Relaxed point defects in CdTe (P63mc)

Each is one defect in a periodic cell, named by the atoms that it adds and removes. Nearby atoms may have rearranged, and its site needn't be the most stable one. Unless it was free, the lattice is the bulk crystal's, which may come from another functional.

One interstitial Si atom (Cd24SiTe24, charge +2), loosely relaxed in r2SCAN:
49
Lattice="9.2635 0 -7.5962 -4.6318 8.0225 -7.5962 4.6318 8.0225 7.5962" pbc="T T T"
Si 4.619 8.01 -13.667
Cd 4.697 5.252 -11.308
Te 4.601 5.283 -8.514
Te 2.243 9.322 -8.525
Te 6.922 9.354 -8.541
Cd 2.314 6.658 -7.594
Cd 6.857 6.688 -7.595
Cd 4.573 10.604 -7.601
Cd 9.245 10.652 -7.57
Te 9.307 2.598 -4.829
Te 6.953 6.715 -4.768
Te -2.381 6.79 -4.815
Te 2.339 6.775 -4.767
Te 4.727 10.713 -4.776
Te 7.095 14.79 -4.811
Te 4.639 2.742 -4.742
Te 9.334 10.672 -4.736
Te 0.111 10.781 -4.742
Cd 2.354 1.408 -3.774
Cd 0.138 5.349 -3.809
Cd 4.639 5.413 -3.787
Cd 9.277 5.469 -3.814
Cd 2.407 9.433 -3.769
Cd 7.024 9.375 -3.767
Cd 4.548 13.325 -3.797
Cd 0.081 13.436 -3.755
Cd 6.9 1.447 -3.722
Cd -2.148 9.479 -3.739
Te 9.112 5.237 -1.004
Te 4.557 5.308 -0.962
Te -0.064 5.444 -1
Te 4.699 13.276 -0.983
Te 2.262 1.31 -0.916
Te 2.288 9.344 -0.947
Te 6.927 9.306 -0.945
Te 11.561 9.293 -0.905
Te -0.034 13.357 -0.896
Cd -0.051 2.794 -0.15
Cd 11.395 6.547 -0.136
Cd 2.41 14.608 -0.141
Cd 4.572 2.66 0.024
Cd 6.842 6.642 -0.006
Cd 2.292 6.679 -0.001
Cd 4.61 10.601 0.012
Cd 9.22 10.62 0.025
Te 2.366 6.669 2.847
Te 6.997 6.762 2.837
Te 4.648 10.726 2.855
Cd 2.377 9.339 3.825

One interstitial Si atom (Cd24SiTe24), relaxed in r2SCAN:
49
Lattice="9.2635 0 -7.5962 -4.6318 8.0225 -7.5962 4.6318 8.0225 7.5962" pbc="T T T"
Cd 4.606 5.365 -11.381
Te 2.214 9.313 -8.552
Te 4.562 5.268 -8.538
Te 6.861 9.275 -8.459
Cd 2.252 6.637 -7.62
Cd 6.886 6.55 -7.578
Cd -0.113 10.613 -7.554
Cd 4.512 10.618 -7.586
Cd 9.199 10.614 -7.562
Cd 6.883 14.604 -7.483
Si 7.756 3.352 -5.432
Te 10.318 3.194 -5.157
Te -2.336 6.7 -4.753
Te 2.421 6.761 -4.789
Te 4.732 10.745 -4.752
Te 4.356 2.595 -4.698
Te 6.967 6.555 -4.717
Te 0.162 10.664 -4.711
Te 9.221 10.699 -4.717
Te 6.967 14.838 -4.667
Cd 0.081 5.477 -3.922
Cd 7.002 1.563 -3.776
Cd 4.584 5.235 -3.78
Cd 6.955 9.285 -3.772
Cd 2.474 9.399 -3.761
Cd 0.027 13.341 -3.783
Cd 4.696 13.419 -3.764
Cd 9.432 5.534 -3.71
Cd -2.142 9.291 -3.653
Cd 11.554 9.509 -3.684
Te -0.005 5.48 -1.088
Te 2.192 1.275 -0.948
Te 4.553 5.266 -0.929
Te 9.2 5.292 -0.916
Te 2.26 9.319 -0.936
Te 6.845 9.275 -0.943
Te -0.097 13.287 -0.932
Te 4.55 13.331 -0.925
Te 11.456 9.287 -0.848
Cd -0.13 2.797 -0.275
Cd 6.851 6.606 0.023
Cd 4.551 10.646 0.017
Cd 2.203 14.647 0.002
Cd 2.297 6.655 0.065
Cd 9.112 10.646 0.09
Te 6.96 6.646 2.859
Te 2.443 6.884 2.898
Te 4.549 10.791 2.856
Cd 6.73 9.297 3.827

One interstitial Si atom (Cd24SiTe24, charge -2), loosely relaxed in r2SCAN:
49
Lattice="9.2635 0 -7.5962 -4.6318 8.0225 -7.5962 4.6318 8.0225 7.5962" pbc="T T T"
Si 3.665 7.311 -12.458
Cd 2.508 9.305 -11.482
Cd 5.16 5.836 -11.067
Te 2.267 9.275 -8.583
Te 6.958 9.415 -8.497
Te 4.682 5.267 -8.341
Cd 2.226 6.573 -7.663
Cd -0.04 10.581 -7.586
Cd 4.542 10.621 -7.557
Cd 6.931 6.752 -7.538
Cd 9.238 10.795 -7.447
Cd -3.905 7.353 -6.802
Te 6.664 13.505 -5.498
Te 2.518 6.665 -4.773
Te -1.716 6.8 -4.822
Te 0.155 10.786 -4.764
Te 9.52 2.825 -4.739
Te 7.1 6.878 -4.72
Te 4.586 10.551 -4.704
Te 4.782 2.709 -4.633
Te 9.457 10.988 -4.621
Cd 9.445 5.49 -4.017
Cd 4.848 5.43 -3.793
Cd -2.108 9.378 -3.766
Cd 7.13 9.6 -3.814
Cd 2.422 1.369 -3.743
Cd 0.321 5.303 -3.682
Cd 2.316 9.27 -3.714
Cd 4.62 13.269 -3.64
Te 8.892 5.148 -1.249
Te -0.055 13.345 -1.122
Te 2.281 1.189 -0.909
Te 4.56 5.285 -0.947
Te -0.012 5.362 -0.874
Te 11.596 9.29 -0.901
Te 2.289 9.406 -0.88
Te 6.944 9.381 -0.95
Te 4.42 13.486 -0.881
Cd 11.261 6.466 -0.526
Cd 0.066 2.667 0.042
Cd 2.31 6.719 0.005
Cd 6.858 6.685 -0.035
Cd 4.651 10.831 -0.047
Cd 9.287 10.58 0.13
Te 7.11 6.763 2.782
Te 2.504 6.869 2.831
Te 4.77 10.718 2.84
Cd 4.814 5.451 3.693
Cd 2.392 9.525 3.853

One interstitial Si atom (Cd24SiTe24, charge -1, atomic moments summing to 0.5 μB), loosely relaxed in r2SCAN:
49
Lattice="9.2635 0 -7.5962 -4.6318 8.0225 -7.5962 4.6318 8.0225 7.5962" pbc="T T T"
Si 3.662 7.499 -12.657
Cd 2.597 9.399 -11.359
Cd 4.989 5.575 -11.263
Te 4.599 5.306 -8.472
Te 2.28 9.299 -8.534
Te 6.939 9.407 -8.487
Cd 2.176 6.577 -7.65
Cd 6.881 6.723 -7.582
Cd -0.041 10.61 -7.572
Cd 4.643 2.608 -7.51
Cd 4.562 10.653 -7.537
Cd 9.265 10.721 -7.498
Cd -3.768 7.344 -6.909
Te 6.756 13.544 -5.344
Te 2.493 6.676 -4.781
Te 4.824 2.681 -4.669
Te 9.532 2.889 -4.748
Te -1.898 6.764 -4.722
Te 7.044 6.831 -4.748
Te 4.609 10.602 -4.691
Te 0.141 10.744 -4.748
Te 9.47 10.828 -4.659
Cd 9.405 5.537 -3.931
Cd 2.453 1.371 -3.777
Cd 4.803 5.384 -3.787
Cd 7.094 9.525 -3.795
Cd 0.288 5.328 -3.711
Cd 2.346 9.284 -3.721
Cd -2.153 9.411 -3.74
Cd 4.586 13.28 -3.568
Te 9 5.229 -1.14
Te 0.012 13.301 -1.104
Te 2.284 1.248 -0.93
Te 4.569 5.289 -0.943
Te -0.035 5.385 -0.899
Te 11.604 9.316 -0.892
Te 2.322 9.374 -0.893
Te 6.94 9.382 -0.941
Te 4.364 13.499 -0.819
Cd 11.412 6.485 -0.474
Cd 0.058 2.711 0.027
Cd 2.298 6.697 0.014
Cd 6.854 6.694 -0.026
Cd 4.649 10.828 -0.039
Te 2.498 6.83 2.843
Te 7.11 6.75 2.792
Te 4.793 10.73 2.841
Cd 4.811 5.421 3.683
Cd 2.477 9.473 3.863

One interstitial Si atom (Cd24SiTe24, charge +1, atomic moments summing to 0.4 μB), relaxed in r2SCAN:
49
Lattice="9.2635 0 -7.5962 -4.6318 8.0225 -7.5962 4.6318 8.0225 7.5962" pbc="T T T"
Cd 4.694 5.372 -11.359
Te 2.312 9.375 -8.657
Te 4.569 5.341 -8.53
Te 6.929 9.258 -8.488
Cd 2.266 6.732 -7.625
Cd 0.029 10.674 -7.614
Cd 4.618 10.654 -7.624
Cd 6.924 6.543 -7.525
Cd 9.204 10.639 -7.531
Cd 6.915 14.632 -7.514
Si 6.955 3.084 -6.102
Te 2.353 6.801 -4.784
Te 4.663 10.737 -4.777
Te 0.066 10.764 -4.769
Te 4.479 2.76 -4.723
Te 9.514 2.772 -4.729
Te -2.265 6.693 -4.717
Te 6.995 6.695 -4.699
Te 9.262 10.716 -4.682
Te 6.979 14.678 -4.699
Cd 7.025 1.321 -3.914
Cd 0.105 5.432 -3.792
Cd 4.622 5.468 -3.768
Cd 9.375 5.467 -3.762
Cd 2.369 9.447 -3.775
Cd 6.933 9.378 -3.799
Cd 0.044 13.409 -3.751
Cd -2.094 9.317 -3.699
Cd 11.589 9.494 -3.682
Cd 4.664 13.367 -3.732
Te 2.396 1.21 -0.95
Te 6.787 9.251 -0.961
Te 4.561 5.327 -0.937
Te 9.251 5.329 -0.936
Te 0.042 5.38 -0.947
Te 2.26 9.365 -0.937
Te -0.051 13.317 -0.914
Te 4.614 13.332 -0.906
Te 11.557 9.397 -0.721
Cd 0.254 2.72 -0.061
Cd 8.953 10.698 -0.05
Cd 6.901 6.578 0.014
Cd 2.316 6.731 0.087
Cd 4.543 10.668 0.058
Cd 2.269 14.589 0.051
Te 6.996 6.66 2.849
Te 2.406 6.828 2.935
Te 4.634 10.762 2.904
Cd 6.827 9.278 3.828
